Relaxed structures: amorphous SiO2/HfO2 with an oxide layer of 75% Nb and 25% Sm

Each slab has the added oxide between SiO2 below and HfO2 above. Learned potentials melted, quenched and relaxed it. DFT then relaxed only its middle, for up to 12 steps.

A slab (Hf24Nb6O114Si24Sm2), relaxed in r2SCAN:
170
Lattice="10.5 0 0 0 10.5 0 0 0 30" pbc="T T F"
O 0.84 8.941 5.4
O 9.098 7.178 5.643
O 5.346 7.885 5.719
O 3.725 9.862 5.663
O 8.989 4.465 5.905
O 6.382 10.398 5.854
O 1.665 0.791 5.967
O 8.192 1.866 6.06
O 2.261 3.598 6.131
O 4.191 5.452 6.096
O 6.791 5.821 6.12
Si 2.143 9.735 6.104
Si 9.937 8.491 6.179
Si 5.168 9.394 6.287
O 8.937 9.77 6.269
Si 8.383 5.905 6.389
Si 5.375 6.476 6.518
Si 7.77 0.373 6.568
Si 1.586 2.216 6.729
Si 9.028 3.075 6.757
O 0.037 2.566 6.935
Si 2.922 4.879 6.923
O 1.899 6.135 7.162
O 2.336 8.826 7.466
O 10.449 7.977 7.634
Si 1.474 7.513 7.942
O 5.347 9.317 7.916
O 8.534 5.994 8.014
O 2.355 1.893 8.116
O 5.153 6.781 8.115
O 7.542 0.557 8.164
O 8.458 3.424 8.255
O 3.437 4.273 8.354
Si 5.214 8.133 9.03
Si 8.52 4.809 9.125
Si 2.932 2.97 9.169
O 1.381 7.154 9.535
Si 7.128 10.384 9.655
O 6.476 8.827 9.832
O 9.943 4.634 9.874
O 3.916 7.936 9.916
O 4.189 2.53 10.08
O 1.756 3.475 10.111
O 7.384 5.12 10.223
O 10.048 1.903 10.335
O 6.197 0.986 10.408
Si 0.209 3.318 10.459
O 8.369 10.165 10.692
Si 0.834 7.374 11.05
O 10.063 8.356 11.043
Si 5.335 2.131 11.15
O 3.619 10.053 11.343
Si 3.601 8.453 11.401
O 6.307 3.33 11.709
Si 7.09 4.761 11.788
Si 8.768 9.009 11.797
O 0.317 6.117 11.923
O 2.145 7.928 11.873
O 0.214 3.532 12.111
O 7.575 7.957 12.123
O 4.777 7.95 12.355
O 1.844 1.056 12.49
Sm 10.2 1.136 12.452
O 4.565 1.626 12.515
O 6.185 5.87 12.538
Si 3.326 0.548 12.592
O 8.507 4.76 12.613
Si 10.132 4.915 12.734
Si 6.228 7.474 12.879
O 9.228 9.76 13.118
O 3.614 10.184 13.995
O 0.202 4.875 14.234
O 6.206 8.055 14.384
O 10.243 2.157 14.617
O 0.939 8.881 14.764
O 2.559 2.219 14.907
Nb 1.296 3.508 15.117
O 6.007 5.251 15.206
Nb 2.699 8.959 15.221
O 2.832 4.772 15.396
O 7.673 1.236 15.588
O 3.637 7.299 15.624
O 8.733 6.581 15.731
Sm 4.374 1.321 15.863
Si 6.468 8.591 15.906
O 7.988 9.041 15.995
Nb 4.32 5.548 16.104
Hf 9.863 8.46 16.073
Nb 9.149 1.883 16.178
O 8.336 3.734 16.181
Nb 7.554 5.389 16.342
O 5.559 9.842 16.465
O 2.758 10.144 16.532
O 4.941 3.476 16.648
O 10.277 0.064 16.775
O 0.622 3.353 16.778
O 0.658 7.137 16.767
O 6.158 7.178 16.781
O 4.263 5.594 18.046
O 4.273 1.462 18.233
O 9.353 2.039 18.218
O 6.898 5.129 18.292
O 9.606 8.57 18.257
O 9.594 5.18 18.409
O 6.764 1.633 18.457
Hf 5.565 3.263 18.506
O 4.379 8.649 18.548
O 1.43 1.57 18.604
O 1.632 5.133 18.593
O 1.549 8.867 18.61
Nb 0.419 10.389 18.588
Hf 0.391 6.836 18.679
O 6.905 8.718 18.675
Hf 0.347 3.497 18.834
Hf 5.631 7.069 18.83
Hf 5.604 10.343 18.761
O 9.521 0.005 19.917
Hf 8.188 1.766 19.943
O 4.136 3.468 19.884
Hf 2.986 1.617 19.964
Hf 3.029 5.223 19.994
Hf 8.282 5.174 19.985
Hf 3.02 8.701 20.041
Hf 8.379 8.683 19.973
O 9.42 6.936 20.218
O 9.434 3.445 20.316
O 6.891 3.454 20.34
O 4.201 6.865 20.294
O 4.225 10.463 20.276
O 6.987 0.001 20.435
O 6.923 6.845 20.416
O 1.687 6.972 20.401
O 1.691 3.388 20.457
O 1.696 10.45 20.476
O 2.834 1.685 22.107
O 8.083 1.696 22.099
O 2.836 5.191 22.105
O 8.086 5.182 22.098
O 2.833 8.687 22.106
O 8.081 8.684 22.098
O 0.309 1.69 22.293
O 5.557 1.689 22.293
O 0.312 5.19 22.298
O 5.559 5.188 22.291
O 0.306 8.689 22.293
O 5.555 8.69 22.294
Hf 1.429 3.439 22.589
Hf 6.68 3.439 22.584
Hf 1.428 6.94 22.591
Hf 6.675 6.939 22.581
Hf 1.426 10.439 22.589
Hf 6.672 10.439 22.581
Hf 4.094 1.687 23.689
Hf 9.341 1.688 23.683
Hf 4.096 5.187 23.687
Hf 9.341 5.186 23.685
Hf 4.091 8.687 23.69
Hf 9.339 8.687 23.682
O 8.049 10.44 24.047
O 2.805 3.44 24.059
O 5.247 3.438 24.111
O 8.052 3.441 24.06
O 10.494 3.437 24.113
O 2.803 6.94 24.062
O 5.245 6.937 24.11
O 8.05 6.936 24.05
O 10.491 6.94 24.114
O 2.8 10.437 24.061
O 5.242 10.439 24.113
O 10.489 10.438 24.111

A slab (Hf24Nb6O114Si24Sm2), relaxed in r2SCAN:
170
Lattice="10.5 0 0 0 10.5 0 0 0 30" pbc="T T F"
O 9.739 0.756 5.471
O 1.187 9.284 5.601
O 9.006 8.667 5.799
O 8.738 3.546 5.898
O 8.251 6.157 5.883
Si 10.173 9.781 6.058
O 3.973 8.956 6.2
O 6.047 0.08 6.316
O 2.245 6.961 6.258
Si 9.345 2.083 6.382
O 5.645 2.652 6.408
O 3.972 4.904 6.407
O 6.487 8.022 6.469
Si 2.411 8.58 6.473
Si 8.047 7.609 6.596
Si 8.325 4.835 6.82
O 3.032 2.526 6.926
Si 5.438 9.182 6.876
O 0.265 2.458 7.048
Si 4.377 3.445 7.039
Si 6.451 1.424 7.12
O 8.058 1.578 7.242
Si 2.793 5.747 7.186
Si 1.647 2.975 7.68
O 1.712 4.614 7.658
O 6.914 4.845 7.667
O 10.213 9.863 7.679
O 9.506 5.06 7.932
O 2.159 9.079 8.009
O 8.411 7.379 8.205
O 3.34 6.514 8.499
O 5.422 9.258 8.519
O 4.755 3.789 8.6
O 0.404 7.352 8.602
Si 0.667 8.96 8.622
O 5.941 1.275 8.653
Si 9.608 6.411 8.831
Si 6.05 4.673 9.048
O 1.731 2.239 9.11
Si 5.704 10.492 9.617
O 6.934 3.581 9.922
O 5.372 5.825 9.96
Si 3.73 6.086 9.995
O 0.607 9.411 10.151
O 9.251 5.992 10.342
O 2.768 4.787 10.389
Si 2.223 3.19 10.461
O 4.447 10.113 10.54
O 6.854 0.605 10.65
Si 7.114 2.258 10.91
O 3.494 7.42 10.875
O 8.741 2.261 11.144
O 3.418 2.423 11.221
O 0.845 3.363 11.373
Si 3.891 8.902 11.465
Si 0.988 9.87 11.652
O 0.511 0.891 11.751
Si 10.177 2.255 11.889
Si 9.03 6.089 11.955
O 2.538 9.592 11.998
O 5.997 2.586 12.068
O 7.885 7.193 12.27
Si 4.429 2.676 12.515
O 0.01 6.463 12.52
O 5.142 8.591 12.465
O 8.748 4.713 12.744
O 0.203 9.032 12.781
O 3.991 4.117 13.153
O 9.902 2.557 13.435
Nb 6.351 7.516 13.444
O 6.099 5.671 13.453
Si 0.617 7.633 13.485
O 4.103 1.505 13.582
Sm 1.851 4.849 13.718
O 2.096 7.101 13.684
Si 9.231 3.901 14.12
O 7.457 8.438 14.696
O 10.485 4.54 14.924
O 4.996 7.322 14.896
O 10.323 7.659 14.914
O 7.217 0.78 15.007
O 7.909 3.677 14.986
Nb 4.995 5.044 14.954
O 2.191 2.733 15.188
O 5.23 3.171 15.315
O 3.676 10.049 15.296
Nb 3.759 1.404 15.479
O 3.232 5.316 15.541
Nb 7.539 9.817 16.009
O 9.669 2.019 16.128
Hf 6.978 2.486 16.255
Hf 4.087 8.375 16.323
O 5.993 5.451 16.464
O 2.073 7.929 16.534
O 9.421 9.684 16.548
Nb 0.819 2.418 16.587
Nb 0.242 8.177 16.676
O 5.132 1.345 16.828
O 5.862 9.291 16.753
O 2.292 1.013 16.866
O 7.567 0.88 17.529
Sm 2.184 5.67 17.762
O 10.491 6.766 17.758
O 0.83 3.784 17.942
O 4.197 6.865 17.948
O 6.988 3.626 18.056
O 0.421 1.323 18.336
O 3.887 4.165 18.332
O 3.777 9.375 18.27
Hf 5.57 5.204 18.416
O 7.673 9.12 18.41
O 0.512 9.287 18.456
Hf 5.683 0.138 18.562
Hf 9.211 0.086 18.656
Hf 2.215 0.283 18.876
O 4.026 1.231 19.121
O 5.934 6.735 19.736
O 2.129 6.946 19.678
Hf 3.934 8.008 19.791
O 6.479 1.312 19.888
O 9.112 1.704 19.854
Hf 0.337 2.959 19.872
Hf 3.692 2.996 19.998
Hf 7.5 2.959 19.952
O 9.151 6.915 20.042
Hf 0.357 7.891 19.99
Hf 7.507 7.966 20.011
O 1.967 1.733 20.249
O 5.62 4.059 20.328
O 5.594 9.291 20.267
O 9.209 4.133 20.407
O 2.078 4.211 20.388
O 2.266 9.39 20.408
O 9.26 9.488 20.4
O 0.401 3.018 22.042
O 3.926 3.019 22.045
O 7.414 3.016 22.048
O 0.416 8.269 22.04
O 3.936 8.27 22.038
O 7.426 8.267 22.043
O 0.417 0.296 22.233
O 3.921 0.298 22.231
O 7.42 0.298 22.24
O 0.418 5.544 22.24
O 3.924 5.545 22.241
O 7.42 5.547 22.246
Hf 2.169 4.438 22.525
Hf 5.672 4.432 22.534
Hf 9.166 4.432 22.531
Hf 2.17 9.687 22.518
Hf 5.672 9.683 22.522
Hf 9.168 9.682 22.524
Hf 0.413 1.769 23.625
Hf 3.918 1.768 23.626
Hf 7.416 1.769 23.633
Hf 0.422 7.021 23.626
Hf 3.927 7.023 23.626
Hf 7.424 7.023 23.633
O 2.167 0.628 24.043
O 5.663 0.623 24.049
O 2.16 3.068 23.992
O 5.666 3.066 24.011
O 9.159 3.066 24.009
O 2.173 5.881 24.049
O 2.177 8.321 23.989
O 5.677 8.319 24.001
O 9.173 8.319 24.003
O 9.169 0.623 24.051
O 5.671 5.878 24.057
O 9.175 5.876 24.055

A slab (Hf24Nb6O114Si24Sm2), relaxed in r2SCAN:
170
Lattice="10.5 0 0 0 10.5 0 0 0 29" pbc="T T F"
O 0.157 7.94 5.049
O 8.508 2.124 5.081
O 2.84 7.321 5.131
O 8 7.351 5.092
O 0.565 1.267 5.236
O 2.162 9.77 5.245
O 5.884 2.443 5.321
O 5.411 6.386 5.296
O 7.429 4.682 5.449
O 9.048 9.944 5.447
O 3.276 1.653 5.452
Si 1.643 8.293 5.628
Si 9.534 1 5.714
Si 9.2 8.319 5.698
Si 7.337 3.072 5.755
Si 6.974 6.236 5.768
Si 1.981 0.748 5.861
Si 3.934 6.487 5.99
O 3.195 5.057 6.215
Si 4.66 1.943 6.27
O 4.979 0.571 7.086
O 1.437 8.235 7.225
O 9.583 1.3 7.317
O 9.196 7.953 7.301
O 7.467 2.858 7.363
O 4.41 3.12 7.36
O 7.012 6.582 7.369
O 4.149 7.168 7.432
O 1.915 0.639 7.506
Si 3.121 4.091 7.503
O 1.792 3.168 7.635
O 7.395 0.229 7.933
Si 8.22 1.629 8.121
Si 5.835 0.018 8.339
Si 8.152 7.243 8.329
Si 1.863 1.843 8.598
O 5.38 9.014 8.571
Si 4.241 7.931 8.828
Si 1.373 8.074 8.784
O 3.537 4.786 8.939
O 2.828 8.566 9.225
O 8.604 5.994 9.285
O 1.183 6.533 9.283
O 7.689 8.36 9.409
O 0.214 8.946 9.512
O 0.659 2.337 9.599
O 8.391 2.06 9.659
O 5.676 0.707 9.795
O 2.853 1.218 9.757
O 6.216 4.906 9.811
Si 4.655 5.281 10.02
O 4.716 6.908 9.972
Si 7.597 5.466 10.472
Si 1.12 6.183 10.874
Si 7.623 8.394 11.022
Si 0.766 2.993 11.088
O 0.802 4.626 11.074
Si 10.498 8.859 11.129
O 3.877 9.64 11.109
Si 8.44 2.596 11.204
Si 5.295 10.431 11.159
O 8.206 4.225 11.256
O 4.23 4.791 11.516
O 7.431 6.813 11.482
O 0.102 7.276 11.542
Nb 2.669 0.548 11.62
O 2.478 6.617 11.617
O 8.962 9.157 11.566
O 6.449 9.356 11.621
O 1.088 9.944 11.686
O 9.938 2.482 11.825
O 2.018 2.37 11.903
O 7.502 1.765 12.165
O 4.821 0.975 12.3
Si 3.559 5.868 12.546
O 4.659 6.803 13.199
O 2.649 0.422 13.642
O 2.653 5.223 13.781
Sm 6.531 0.909 13.881
O 5.387 2.76 14.433
Sm 6.217 6.796 14.632
O 7.457 4.635 14.675
O 6.326 9.23 14.908
O 0.056 4.298 15.093
Nb 2.874 1.232 15.263
O 2.491 3.014 15.312
Nb 1.851 4.857 15.411
Nb 6.267 3.494 15.826
O 4.624 0.689 15.935
Nb 8.928 4.962 15.9
O 7.404 1.78 15.957
O 5.064 5.089 15.98
O 1.242 6.481 16.043
O 8.258 6.69 16.082
O 4.764 7.644 16.247
O 1.529 0.523 16.272
Nb 5.437 9.362 16.566
O 7.89 4.011 17.102
O 2.616 4.859 17.422
O 5.685 2.978 17.717
O 9.808 5.369 17.74
Hf 4.326 6.118 17.661
O 6.709 8.401 17.748
O 3.841 9.762 17.747
O 9.682 0.139 17.776
O 6.314 0.295 17.884
Hf 8.148 1.418 17.944
O 9.912 2.632 17.854
O 2.79 2.187 17.989
O 9.86 7.88 18.036
Hf 0.908 1.271 18.056
O 2.827 7.428 18.095
O 6.258 5.844 18.221
Hf 0.994 6.61 18.168
Hf 8.078 6.733 18.273
Hf 4.556 1.275 18.351
O 1.264 10.27 19.3
Hf 2.726 3.795 19.358
Hf 9.783 3.976 19.397
Hf 6.28 4.148 19.417
O 4.317 5.047 19.425
Hf 3.034 8.969 19.426
Hf 9.859 9.308 19.419
O 1.069 5.074 19.537
O 7.926 2.652 19.644
Hf 6.379 9.386 19.564
O 8.107 10.483 19.632
O 8.145 5.191 19.687
O 1.005 2.537 19.86
O 4.572 2.623 19.922
O 1.093 7.848 19.899
O 4.723 7.886 19.869
O 8.046 7.933 19.91
O 4.604 10.484 19.924
O 2.829 3.74 21.543
O 6.326 3.747 21.54
O 9.828 3.741 21.538
O 2.83 8.989 21.542
O 6.328 8.996 21.538
O 9.825 8.992 21.539
O 2.827 1.211 21.734
O 6.327 1.219 21.733
O 9.828 1.214 21.735
O 2.827 6.461 21.736
O 6.327 6.469 21.739
O 9.828 6.464 21.729
Hf 1.079 2.328 22.024
Hf 4.576 2.332 22.024
Hf 8.078 2.333 22.021
Hf 1.078 7.578 22.021
Hf 4.576 7.581 22.026
Hf 8.078 7.583 22.022
Hf 2.827 4.992 23.128
Hf 6.327 4.995 23.127
Hf 9.827 4.994 23.121
Hf 2.827 10.242 23.126
Hf 6.327 10.246 23.123
Hf 9.826 10.243 23.124
O 8.076 0.893 23.548
O 1.077 3.698 23.495
O 4.578 3.7 23.499
O 8.078 3.7 23.495
O 8.08 6.143 23.549
O 1.076 8.948 23.493
O 4.578 8.95 23.499
O 8.077 8.95 23.497
O 1.077 0.889 23.553
O 4.576 0.891 23.55
O 1.074 6.14 23.55
O 4.575 6.141 23.554

A slab (Hf24Nb6O114Si24Sm2), relaxed in r2SCAN:
170
Lattice="10.5 0 0 0 10.5 0 0 0 30" pbc="T T F"
O 2.934 7.616 5.241
O 2.021 5.082 5.394
O 2.283 10.496 5.609
O 10.009 3.853 5.76
O 4.697 5.555 5.799
Si 3.159 6.142 5.925
O 1.854 2.555 6.014
O 7.084 4.106 6.015
Si 2.674 8.983 6.123
Si 1.091 3.98 6.193
O 6.705 0.15 6.373
Si 2.622 1.268 6.593
O 4.266 1.364 6.58
Si 8.585 3.684 6.606
O 9.384 10.019 6.569
Si 6.032 5.204 6.689
O 4.204 9.258 6.7
O 8.49 2.088 6.95
O 6.965 6.523 6.942
Si 5.177 0.056 6.98
O 1.292 8.655 6.954
Si 8.154 0.487 7.101
O 9.471 7.399 7.173
Si 10.236 8.835 7.365
O 2.877 6.383 7.512
O 1.141 4.42 7.759
O 8.774 4.814 7.786
Si 8.352 6.4 7.805
O 2.164 1.002 8.152
O 5.543 4.683 8.163
O 5.476 10.496 8.543
Si 2.068 5.465 8.575
O 8.065 0.122 8.679
O 10.206 9.215 8.946
O 3.974 2.798 8.951
O 7.955 6.783 9.29
Si 4.603 4.222 9.369
Si 2.879 1.702 9.462
O 0.989 6.234 9.534
O 3.248 5.067 9.622
Si 9.026 9.94 9.774
Si 5.397 0.518 10.073
O 6.158 1.962 10.092
O 1.751 2.474 10.301
O 3.774 0.686 10.361
O 9.525 0.663 10.687
O 5.525 4.478 10.75
O 8.661 3.278 10.776
Si 8.149 7.228 10.809
O 8.349 8.842 10.773
Si 0.552 6.129 11.103
O 6.102 10.138 11.232
Nb 7.113 2.958 11.416
O 9.494 6.536 11.376
O 0.715 4.59 11.585
O 6.769 6.77 11.568
Si 1.395 3.131 11.742
O 1.482 7.192 11.925
O 0.673 9.741 11.99
Si 10.276 0.575 12.107
Si 5.892 5.507 12.075
O 0.506 1.974 12.463
O 2.717 3.375 12.636
O 7.046 1.581 12.679
O 6.894 4.447 12.803
Si 1.215 8.489 12.873
O 4.616 5.705 13.008
Nb 6.852 10.181 13.1
O 9.207 0.323 13.297
O 7.818 8.568 13.514
O 2.571 9.141 13.482
O 5.198 9.442 13.557
O 0.088 7.985 13.946
Hf 3.433 4.433 14.072
Si 3.807 9.793 14.291
O 3.911 0.878 14.627
O 8.871 2.826 14.633
O 4.939 3.164 14.648
O 1.97 5.655 14.716
Nb 8.914 7.872 14.914
O 7.091 0.338 14.97
Nb 9.321 1.156 15.111
Sm 7.045 4.006 15.14
O 8.057 6.166 15.147
O 0.541 1.306 15.689
O 3.746 8.976 15.687
O 9.197 9.584 15.724
Si 4.114 2.105 15.76
O 2.802 3.141 15.784
Nb 1.189 5.785 16.412
O 5.676 5.319 16.473
O 10.128 7.059 16.524
O 7.345 8.169 16.525
O 0.519 4.114 16.678
O 3.042 0.961 16.944
Hf 7.321 10.112 16.908
O 8.536 1.398 16.963
O 5.084 2.487 17.082
Hf 1.433 2.325 17.233
Hf 7.132 6.33 17.292
O 1.396 8.807 17.333
Nb 3.054 9.553 17.312
O 2.679 5.856 17.394
O 8.184 4.608 17.572
O 5.477 10.373 17.573
O 4.015 8.049 18.142
Sm 4.429 4.715 18.289
Hf 10.172 8.129 18.287
O 8.939 9.7 18.367
O 0.802 0.663 18.634
O 2.658 3.084 18.686
O 0.5 6.134 18.779
Hf 9.253 1.159 18.891
Hf 5.373 1.429 18.928
O 10.413 3.052 18.951
O 5.996 6.363 18.973
O 8.542 6.888 19.033
Hf 9.354 4.847 19.129
O 7.269 1.012 19.328
O 3.244 10.026 19.394
Si 4.203 8.696 19.591
O 5.675 3.336 19.684
O 0.794 8.405 20.039
O 5.727 9.017 20.003
Hf 1.617 3.303 20.364
O 2.908 4.968 20.492
Hf 1.545 6.522 20.545
Hf 6.974 7.318 20.501
Hf 1.243 10.39 20.552
O 10.041 1.145 20.802
O 8.272 4.321 20.758
O 3.523 7.799 20.764
O 5.05 1.052 20.882
O 2.358 1.508 20.927
O 8.115 8.919 20.948
O 0.299 4.908 20.978
Hf 6.478 3.531 21.525
Hf 6.607 10.267 21.634
O 5.62 5.433 21.739
O 7.457 1.764 22.038
O 8.096 6.607 22.076
O 6.039 8.133 22.302
O 2.512 9.941 22.301
O 2.147 3.297 22.426
O 2.366 6.557 22.441
O 0.023 9.916 22.424
Hf 3.723 1.305 22.563
Hf 9.329 1.162 22.715
O 4.772 3.123 22.715
Hf 3.666 4.917 22.74
Hf 9.362 4.985 22.68
O 10.409 6.775 22.678
Hf 3.954 8.341 22.749
O 10.018 3.08 22.92
O 4.95 10.265 22.987
Hf 9.025 8.284 23.086
O 8.022 10.078 23.084
O 7.453 4.497 23.46
Hf 6.58 6.361 23.539
O 4.584 6.508 23.801
Hf 1.33 10.014 24.014
Hf 1.154 3.129 24.12
Hf 1.269 6.667 24.139
O 2.542 1.346 24.226
O 0.038 1.164 24.408
O 2.535 4.772 24.449
O 2.623 8.393 24.38
O 0.059 4.955 24.461
O 7.855 7.488 24.491
O 0.096 8.425 24.564

A slab (Hf24Nb6O114Si24Sm2), relaxed in r2SCAN:
170
Lattice="10.5 0 0 0 10.5 0 0 0 30" pbc="T T F"
O 0.076 7.246 5.351
O 2.615 6.814 5.527
O 3.907 4.44 5.931
O 7.717 6.801 5.88
O 5.443 2.107 6.017
O 1.752 9.341 5.992
O 6.523 4.466 6.068
Si 1.427 7.761 6.102
O 3.986 0.092 6.177
O 5.176 6.732 6.169
Si 9.23 7.217 6.28
Si 3.738 6.014 6.359
O 6.92 10.473 6.363
Si 5.208 3.607 6.494
O 9.103 8.836 6.465
Si 6.545 5.991 6.636
Si 5.449 0.635 6.697
Si 2.524 10.424 6.924
Si 8.323 10.082 7.133
O 1.488 1.186 7.15
O 9.348 0.839 7.335
O 9.539 5.99 7.324
O 10.342 3.313 7.364
O 1.266 7.563 7.719
Si 0.108 1.765 7.845
O 3.376 6.123 7.944
O 5.057 3.62 8.111
Si 10.142 4.735 8.144
O 5.37 0.556 8.316
O 6.45 5.825 8.286
O 2.964 9.984 8.443
O 7.96 9.428 8.56
Si 2.001 6.512 8.715
O 1.083 5.178 8.755
Si 5.653 4.68 9.174
Si 4.172 0.146 9.322
O 0.499 1.838 9.432
O 9.212 4.363 9.459
O 8.569 1.878 9.909
O 6.734 3.884 10.02
O 3.467 1.408 10.06
O 2.399 7.182 10.111
Si 8.522 9.375 10.124
O 10.016 10.075 10.082
Si 8.213 3.42 10.328
O 4.532 5.069 10.274
Si 9.959 1.144 10.445
O 8.737 7.811 10.519
O 4.826 9.724 10.462
O 0.394 6.279 11.358
O 7.863 10.234 11.359
Si 3.043 1.621 11.604
Si 1.926 6.773 11.598
O 8.51 5.493 11.744
Si 9.405 6.851 11.652
Si 4.045 4.597 11.758
O 6.049 1.191 11.895
O 1.463 1.423 11.905
O 3.412 3.141 11.922
Si 5.135 10.342 11.947
O 7.908 3.041 11.961
O 9.64 1.338 12.099
O 2.898 5.639 12.196
Si 7.655 1.238 12.283
O 3.731 0.469 12.508
O 1.916 8.012 12.624
O 5.359 4.534 12.72
O 5.63 9.089 12.783
Nb 7.177 4.895 12.989
O 9.554 7.678 13.046
Si 0.453 1.382 13.2
O 6.837 6.705 13.262
O 7.629 1.226 13.907
Si 6.132 8.054 13.896
Nb 0.573 8.532 13.862
O 0.472 10.443 13.953
O 0.58 2.545 14.246
O 7.815 4.283 14.585
O 4.9 7.497 14.731
O 7.298 8.787 14.733
O 0.885 7.884 15.374
O 5.17 2.069 15.675
Nb 7.362 1.623 15.856
O 8.59 6.843 16.139
O 9.11 1.605 16.152
Sm 0.658 2.359 16.506
Hf 8.055 4.95 16.506
Nb 7.965 8.539 16.511
Hf 4.621 6.94 16.601
O 6.946 0.066 16.728
O 6.117 5.567 16.749
O 3.012 5.854 16.749
O 2.73 3.407 16.835
O 3.239 8.607 16.875
O 9.52 9.477 16.856
O 2.724 0.794 16.972
Nb 4.081 2.166 17.096
O 7.149 3.151 17.14
O 9.857 4.178 17.148
O 6.068 8.318 17.316
Nb 2.787 9.718 18.149
O 0.538 0.936 18.52
O 4.98 0.99 18.471
Hf 2.738 5.016 18.48
O 8.119 8.462 18.616
O 8.208 5.628 18.718
O 1.019 6.114 18.768
O 4.422 6.319 18.78
O 1.215 8.892 18.792
Hf 6.311 9.742 18.821
O 4.174 3.368 18.9
Sm 6.09 4.702 18.935
Hf 9.769 9.785 18.918
O 8.035 0.479 18.973
Hf 10.071 4.716 19.098
O 1.339 3.549 19.205
O 4.297 9.212 19.188
O 9.509 3.051 20.124
Hf 0.882 1.872 20.237
Hf 4.697 1.85 20.321
Hf 8.047 7.132 20.28
Hf 8.001 1.781 20.433
O 6.415 2.993 20.356
Hf 1.13 7.354 20.41
O 9.796 8.347 20.432
O 6.346 8.356 20.363
O 2.768 1.109 20.541
Hf 4.43 7.457 20.462
O 2.797 5.8 20.721
O 6.176 0.495 20.791
O 9.835 0.549 20.821
O 9.792 5.827 20.822
O 6.339 5.889 20.824
O 2.723 8.383 20.894
O 1.038 6.966 22.449
O 4.521 6.967 22.45
O 8.031 6.961 22.447
O 1.034 1.719 22.468
O 4.525 1.719 22.467
O 8.031 1.714 22.465
O 8.033 9.687 22.644
O 1.033 4.437 22.66
O 4.533 4.438 22.661
O 8.032 4.432 22.651
O 1.036 9.691 22.65
O 4.531 9.691 22.651
Hf 2.783 0.31 22.948
Hf 6.283 0.305 22.943
Hf 9.784 0.304 22.943
Hf 6.283 5.549 22.934
Hf 9.783 5.548 22.934
Hf 2.782 5.554 22.939
Hf 1.035 8.214 24.035
Hf 4.531 8.216 24.036
Hf 8.033 8.213 24.03
Hf 1.032 2.967 24.055
Hf 4.532 2.968 24.054
Hf 8.033 2.965 24.051
O 2.782 1.672 24.43
O 6.283 1.669 24.42
O 9.782 1.667 24.423
O 2.781 6.922 24.414
O 6.281 6.92 24.401
O 9.784 6.917 24.402
O 2.783 4.117 24.473
O 6.286 4.114 24.473
O 9.779 4.112 24.472
O 2.783 9.364 24.467
O 6.285 9.36 24.462
O 9.781 9.358 24.46
